Relaxed crystal structures

In2SbTe3 (Immm), relaxed in r2SCAN+rVV10:
{"group": "Immm", "cell": {"a": 4.381, "b": 6.242, "c": 13.382}, "sites": [["Sb", "2a", 0, 0, 0], ["In", "4i", 0, 0, 0.3335], ["Te", "2d", 0.5, 0, 0.5], ["Te", "4j", 0.5, 0, 0.1637]]}

Ga2SbTe3 (Immm), relaxed in r2SCAN+rVV10:
{"group": "Immm", "cell": {"a": 4.245, "b": 6.055, "c": 12.753}, "sites": [["Sb", "2a", 0, 0, 0], ["Ga", "4i", 0, 0, 0.3347], ["Te", "2d", 0.5, 0, 0.5], ["Te", "4j", 0.5, 0, 0.1733]]}

BiGa2Te3 (Immm), relaxed in r2SCAN+rVV10:
{"group": "Immm", "cell": {"a": 4.275, "b": 6.156, "c": 12.896}, "sites": [["Bi", "2a", 0, 0, 0], ["Ga", "4i", 0, 0, 0.3359], ["Te", "2d", 0.5, 0, 0.5], ["Te", "4j", 0.5, 0, 0.1773]]}

In2AsTe3 (Immm), relaxed in r2SCAN+rVV10:
{"group": "Immm", "cell": {"a": 4.29, "b": 6.132, "c": 12.913}, "sites": [["As", "2a", 0, 0, 0], ["In", "4i", 0, 0, 0.3305], ["Te", "2d", 0.5, 0, 0.5], ["Te", "4j", 0.5, 0, 0.1565]]}

Tl2BiTe3 (Immm), relaxed in r2SCAN+rVV10:
{"group": "Immm", "cell": {"a": 4.491, "b": 6.338, "c": 14.056}, "sites": [["Bi", "2a", 0, 0, 0], ["Tl", "4i", 0, 0, 0.3345], ["Te", "2d", 0.5, 0, 0.5], ["Te", "4j", 0.5, 0, 0.1568]]}
